Relaxed structures: Fd-3m C(111) on Pnnm InS(010)

13 cells of C(111) on 4 of InS(010), with [13-4] along [100]; the film is strained by +0.7% and −1.1% in the plane and +0.2% along its normal. The learned potential PET-MAD placed the film on the substrate, for up to three pairs of terminations. DFT then relaxed up to 6 Å on each side of the interface, with the rest of the substrate held and the rest of the film rigid, and the same atoms of each slab alone.

The interface (C182H13In40S40), relaxed in r2SCAN+rVV10:
275
Lattice="0 8.9754 0 -7.9088 -4.4877 0 0 0 56" pbc="T T F"
S -5.947 -2.648 7.513
S -5.947 1.839 7.513
S -1.993 1.839 7.513
S -1.993 6.327 7.513
In -3.974 0.786 8.497
In -0.019 0.785 8.497
In -3.974 5.273 8.497
In -0.019 5.273 8.497
In -7.908 -0.563 10.924
In -3.953 -0.563 10.924
In -7.908 3.924 10.924
In -3.953 3.924 10.924
S -5.932 -2.159 11.259
S -5.932 2.329 11.259
S -1.977 2.329 11.259
S -1.977 6.816 11.259
S -3.954 0.085 13.356
S 0 0.085 13.356
S -3.954 4.572 13.356
S 0 4.572 13.356
In -5.932 -2.804 13.717
In -5.932 1.684 13.717
In -1.977 1.684 13.717
In -1.977 6.171 13.717
In -5.932 -1.684 16.267
In -5.932 2.804 16.267
In -1.977 2.804 16.267
In -1.977 7.292 16.267
S -3.954 -0.085 16.627
S -3.954 4.403 16.627
S 0 4.403 16.627
S 0 8.891 16.627
S -5.932 -2.328 18.706
S -5.932 2.159 18.706
S -1.977 2.159 18.706
S -1.977 6.647 18.706
In -3.954 0.56 19.067
In 0 0.56 19.067
In -3.954 5.048 19.067
In 0 5.048 19.067
In -3.954 -0.56 21.617
In -3.954 3.928 21.617
In 0 3.928 21.617
In 0 8.415 21.617
S -5.932 -2.159 21.977
S -5.932 2.328 21.977
S -1.977 2.328 21.977
S -1.977 6.816 21.977
S -3.954 0.085 24.056
S 0 0.085 24.056
S -3.954 4.572 24.056
S 0 4.572 24.056
In -5.932 -2.804 24.417
In -5.932 1.684 24.417
In -1.977 1.684 24.417
In -1.977 6.171 24.417
In -5.932 -1.684 26.967
In -5.932 2.804 26.967
In -1.977 2.804 26.967
In -1.977 7.292 26.967
S -3.954 -0.085 27.327
S -3.954 4.403 27.327
S 0 4.403 27.327
S 0 8.891 27.327
S -5.965 -2.363 29.437
S -1.955 2.093 29.431
S -5.935 2.191 29.396
S -1.964 6.707 29.411
In -3.965 0.525 29.708
In -3.934 5.083 29.744
In -7.907 0.534 29.768
In -0.001 0.461 29.808
In -4.438 0.147 32.345
In -3.492 4.242 32.316
In -7.883 3.782 32.375
In -0.052 4.466 32.513
S -2.372 1.881 32.739
S -5.476 2.658 32.662
S -6.271 -1.898 32.765
S -1.839 6.458 32.769
C -7.09 0.933 34.547
C -5.271 2.673 34.532
C -6.424 -1.515 34.574
C -4.623 0.249 34.551
C -2.752 1.991 34.553
C -7.692 3.395 34.58
C -0.965 3.747 34.583
C -3.416 4.412 34.564
C -1.611 6.176 34.595
C -2.189 -0.423 34.721
C -0.364 1.309 34.748
C -5.844 5.094 34.744
C -4.022 -2.155 34.751
C -7.874 -1.8 35.049
C -3.601 -0.779 34.998
C -6.045 -0.09 35.024
C -4.213 1.633 35.004
C -6.684 2.326 35.028
C -2.379 3.389 35.044
C -4.834 4.059 35.044
C -7.257 4.77 35.03
C -5.419 -2.515 35.109
C -1.772 0.949 35.094
C -0.574 5.111 35.078
C -3.018 5.788 35.091
C -1.179 7.541 35.114
C -7.862 -1.797 36.649
C -6.034 -0.09 36.612
C -4.21 1.647 36.602
C -6.649 2.33 36.614
C -2.385 3.367 36.623
C -4.82 4.045 36.642
C -0.57 5.107 36.637
C -5.421 -2.504 36.683
C -3.594 -0.782 36.663
C -1.78 0.958 36.671
C -7.25 4.765 36.675
C -2.99 5.776 36.66
C -1.161 7.509 36.663
C -5.018 -1.119 37.149
C -7.454 -0.418 37.141
C -3.198 0.611 37.14
C -5.628 1.298 37.124
C -3.801 3.02 37.138
C -6.237 3.711 37.141
C -6.847 -2.836 37.158
C -0.764 -0.078 37.161
C -1.37 2.34 37.152
C -1.978 4.745 37.154
C -4.411 5.431 37.16
C -0.149 6.477 37.155
C -2.583 7.165 37.156
C -6.841 -2.844 38.696
C -5.016 -1.118 38.696
C -7.45 -0.428 38.696
C -0.757 -0.082 38.696
C -3.191 0.608 38.696
C -5.625 1.298 38.696
C -1.366 2.334 38.696
C -3.799 3.025 38.696
C -6.233 3.715 38.696
C -1.974 4.751 38.696
C -4.408 5.441 38.696
C -0.149 6.477 38.696
C -2.583 7.167 38.696
C -4.002 -2.154 39.21
C -6.436 -1.463 39.21
C -2.177 -0.427 39.21
C -4.611 0.263 39.21
C -7.044 0.953 39.21
C -0.352 1.298 39.21
C -2.785 1.989 39.21
C -5.219 2.679 39.21
C -7.652 3.37 39.21
C -0.96 3.715 39.21
C -3.394 4.405 39.21
C -5.827 5.096 39.21
C -1.569 6.131 39.21
C -4.002 -2.154 40.754
C -6.436 -1.463 40.754
C -2.177 -0.427 40.754
C -4.611 0.263 40.754
C -7.044 0.953 40.754
C -0.352 1.298 40.754
C -2.785 1.989 40.754
C -5.219 2.679 40.754
C -7.652 3.37 40.754
C -0.96 3.715 40.754
C -3.394 4.405 40.754
C -5.827 5.096 40.754
C -1.569 6.131 40.754
C -5.422 -2.499 41.268
C -7.855 -1.808 41.268
C -3.597 -0.773 41.268
C -6.03 -0.082 41.268
C -1.771 0.953 41.268
C -4.205 1.644 41.268
C -6.638 2.334 41.268
C -2.38 3.37 41.268
C -4.813 4.06 41.268
C -7.247 4.751 41.268
C -0.555 5.096 41.268
C -2.988 5.786 41.268
C -1.163 7.512 41.268
C -5.422 -2.499 42.812
C -7.855 -1.808 42.812
C -3.597 -0.773 42.812
C -6.03 -0.082 42.812
C -1.771 0.953 42.812
C -4.205 1.644 42.812
C -6.638 2.334 42.812
C -2.38 3.37 42.812
C -4.813 4.06 42.812
C -7.247 4.751 42.812
C -0.555 5.096 42.812
C -2.988 5.786 42.812
C -1.163 7.512 42.812
C -6.841 -2.844 43.326
C -5.016 -1.118 43.326
C -7.45 -0.428 43.326
C -0.757 -0.082 43.326
C -3.191 0.608 43.326
C -5.625 1.298 43.326
C -1.366 2.334 43.326
C -3.799 3.025 43.326
C -6.233 3.715 43.326
C -1.974 4.751 43.326
C -4.408 5.441 43.326
C -0.149 6.477 43.326
C -2.583 7.167 43.326
C -6.839 -2.843 44.864
C -5.014 -1.116 44.864
C -7.448 -0.426 44.864
C -0.756 -0.081 44.864
C -3.189 0.609 44.864
C -5.623 1.3 44.864
C -1.364 2.336 44.864
C -3.798 3.026 44.864
C -6.231 3.716 44.864
C -1.973 4.752 44.864
C -4.406 5.442 44.864
C -0.147 6.478 44.864
C -2.581 7.168 44.864
C -4 -2.151 45.377
C -6.434 -1.461 45.377
C -2.175 -0.425 45.377
C -4.608 0.265 45.377
C -7.042 0.956 45.377
C -0.35 1.301 45.377
C -2.783 1.991 45.377
C -5.217 2.682 45.377
C -7.65 3.372 45.377
C -0.958 3.717 45.377
C -3.392 4.408 45.377
C -5.825 5.098 45.377
C -1.567 6.134 45.377
C -3.998 -2.15 46.919
C -6.432 -1.46 46.919
C -2.173 -0.424 46.919
C -4.607 0.266 46.919
C -7.04 0.957 46.919
C -0.348 1.302 46.919
C -2.781 1.992 46.919
C -5.215 2.683 46.919
C -7.648 3.373 46.919
C -0.956 3.719 46.919
C -3.39 4.409 46.919
C -5.823 5.099 46.919
C -1.565 6.135 46.919
C -5.417 -2.493 47.403
C -7.85 -1.803 47.403
C -3.592 -0.767 47.403
C -6.025 -0.077 47.403
C -1.766 0.959 47.403
C -4.2 1.649 47.403
C -6.633 2.34 47.403
C -2.375 3.375 47.403
C -4.808 4.066 47.403
C -7.242 4.756 47.403
C -0.55 5.101 47.403
C -2.983 5.792 47.403
C -1.158 7.518 47.403
H -5.414 -2.492 48.503
H -7.848 -1.802 48.503
H -3.589 -0.766 48.503
H -6.022 -0.076 48.503
H -1.764 0.96 48.503
H -4.197 1.65 48.503
H -6.631 2.341 48.503
H -2.372 3.376 48.503
H -4.806 4.066 48.503
H -7.239 4.757 48.503
H -0.547 5.102 48.503
H -2.981 5.792 48.503
H -1.155 7.519 48.503

The strained slab of Fd-3m C(111) alone (C182H13), relaxed in r2SCAN+rVV10:
195
Lattice="0 8.9754 0 -7.9088 -4.4877 0 0 0 28" pbc="T T F"
C -4.021 -2.217 7.178
C -6.455 -1.527 7.178
C -2.196 -0.492 7.178
C -4.63 0.199 7.178
C -7.063 0.891 7.178
C -0.371 1.234 7.178
C -2.805 1.925 7.178
C -5.237 2.616 7.178
C -7.672 3.307 7.178
C -0.979 3.65 7.178
C -3.413 4.342 7.177
C -5.846 5.032 7.178
C -1.587 6.066 7.178
C -5.438 -2.559 7.446
C -7.871 -1.87 7.445
C -3.613 -0.833 7.443
C -6.047 -0.143 7.445
C -1.789 0.892 7.446
C -4.221 1.582 7.445
C -6.654 2.274 7.444
C -2.397 3.309 7.445
C -4.829 3.999 7.446
C -7.262 4.69 7.444
C -0.57 5.034 7.446
C -3.004 5.726 7.444
C -1.18 7.45 7.446
C -5.435 -2.545 9.134
C -7.869 -1.857 9.135
C -3.612 -0.824 9.133
C -6.046 -0.128 9.133
C -1.787 0.905 9.134
C -4.22 1.591 9.133
C -6.652 2.289 9.133
C -2.395 3.321 9.134
C -4.824 4.009 9.134
C -7.261 4.702 9.134
C -0.569 5.049 9.134
C -3.003 5.736 9.133
C -1.177 7.463 9.135
C -6.853 -2.891 9.616
C -5.031 -1.162 9.617
C -7.463 -0.474 9.616
C -0.77 -0.129 9.616
C -3.204 0.558 9.616
C -5.638 1.254 9.617
C -1.379 2.288 9.616
C -3.811 2.972 9.616
C -6.243 3.671 9.616
C -1.987 4.704 9.616
C -4.421 5.394 9.616
C -0.16 6.431 9.617
C -2.596 7.119 9.616
C -6.849 -2.89 11.174
C -5.024 -1.164 11.174
C -7.458 -0.474 11.174
C -0.766 -0.129 11.174
C -3.199 0.562 11.174
C -5.633 1.252 11.174
C -1.374 2.288 11.174
C -3.808 2.978 11.174
C -6.241 3.669 11.174
C -1.982 4.704 11.174
C -4.416 5.395 11.174
C -0.157 6.43 11.174
C -2.591 7.121 11.174
C -4.01 -2.2 11.688
C -6.444 -1.509 11.688
C -2.185 -0.474 11.688
C -4.619 0.217 11.688
C -7.052 0.907 11.688
C -0.36 1.252 11.688
C -2.794 1.943 11.688
C -5.227 2.633 11.688
C -7.661 3.324 11.688
C -0.968 3.669 11.688
C -3.402 4.359 11.688
C -5.835 5.05 11.688
C -1.577 6.085 11.688
C -4.01 -2.2 13.232
C -6.444 -1.509 13.232
C -2.185 -0.474 13.232
C -4.619 0.217 13.232
C -7.052 0.907 13.232
C -0.36 1.252 13.232
C -2.794 1.943 13.232
C -5.227 2.633 13.232
C -7.661 3.324 13.232
C -0.968 3.669 13.232
C -3.402 4.359 13.232
C -5.835 5.05 13.232
C -1.577 6.085 13.232
C -5.43 -2.545 13.746
C -7.863 -1.854 13.746
C -3.605 -0.819 13.746
C -6.038 -0.129 13.746
C -1.78 0.907 13.746
C -4.213 1.598 13.746
C -6.647 2.288 13.746
C -2.388 3.324 13.746
C -4.821 4.014 13.746
C -7.255 4.704 13.746
C -0.563 5.05 13.746
C -2.996 5.74 13.746
C -1.171 7.466 13.746
C -5.43 -2.545 15.29
C -7.863 -1.854 15.29
C -3.605 -0.819 15.29
C -6.038 -0.129 15.29
C -1.78 0.907 15.29
C -4.213 1.598 15.29
C -6.647 2.288 15.29
C -2.388 3.324 15.29
C -4.821 4.014 15.29
C -7.255 4.704 15.29
C -0.563 5.05 15.29
C -2.996 5.74 15.29
C -1.171 7.466 15.29
C -6.849 -2.89 15.804
C -5.024 -1.164 15.804
C -7.458 -0.474 15.804
C -0.766 -0.129 15.804
C -3.199 0.562 15.804
C -5.633 1.252 15.804
C -1.374 2.288 15.804
C -3.808 2.978 15.804
C -6.241 3.669 15.804
C -1.982 4.704 15.804
C -4.416 5.395 15.804
C -0.157 6.43 15.804
C -2.591 7.121 15.804
C -6.848 -2.889 17.341
C -5.023 -1.163 17.341
C -7.456 -0.472 17.341
C -0.764 -0.127 17.341
C -3.197 0.563 17.341
C -5.631 1.254 17.341
C -1.372 2.289 17.341
C -3.806 2.98 17.341
C -6.239 3.67 17.341
C -1.981 4.706 17.341
C -4.414 5.396 17.341
C -0.156 6.432 17.341
C -2.589 7.122 17.341
C -4.008 -2.197 17.854
C -6.442 -1.507 17.854
C -2.183 -0.471 17.854
C -4.617 0.219 17.854
C -7.05 0.909 17.854
C -0.358 1.254 17.854
C -2.792 1.945 17.854
C -5.225 2.635 17.854
C -7.659 3.326 17.854
C -0.966 3.671 17.854
C -3.4 4.361 17.854
C -5.833 5.052 17.854
C -1.575 6.087 17.854
C -4.006 -2.196 19.396
C -6.44 -1.506 19.396
C -2.181 -0.47 19.396
C -4.615 0.22 19.396
C -7.048 0.911 19.396
C -0.356 1.256 19.396
C -2.79 1.946 19.396
C -5.223 2.637 19.396
C -7.657 3.327 19.396
C -0.965 3.672 19.396
C -3.398 4.363 19.396
C -5.832 5.053 19.396
C -1.573 6.089 19.396
C -5.425 -2.54 19.881
C -7.858 -1.849 19.881
C -3.6 -0.814 19.881
C -6.033 -0.123 19.881
C -1.775 0.912 19.881
C -4.208 1.603 19.881
C -6.642 2.293 19.881
C -2.383 3.329 19.881
C -4.816 4.019 19.881
C -7.25 4.71 19.881
C -0.558 5.055 19.881
C -2.991 5.745 19.881
C -1.166 7.471 19.881
H -5.422 -2.539 20.981
H -7.856 -1.848 20.981
H -3.597 -0.813 20.981
H -6.031 -0.122 20.981
H -1.772 0.913 20.981
H -4.206 1.604 20.981
H -6.639 2.294 20.981
H -2.38 3.33 20.981
H -4.814 4.02 20.981
H -7.247 4.711 20.981
H -0.555 5.056 20.981
H -2.989 5.746 20.981
H -1.164 7.472 20.981
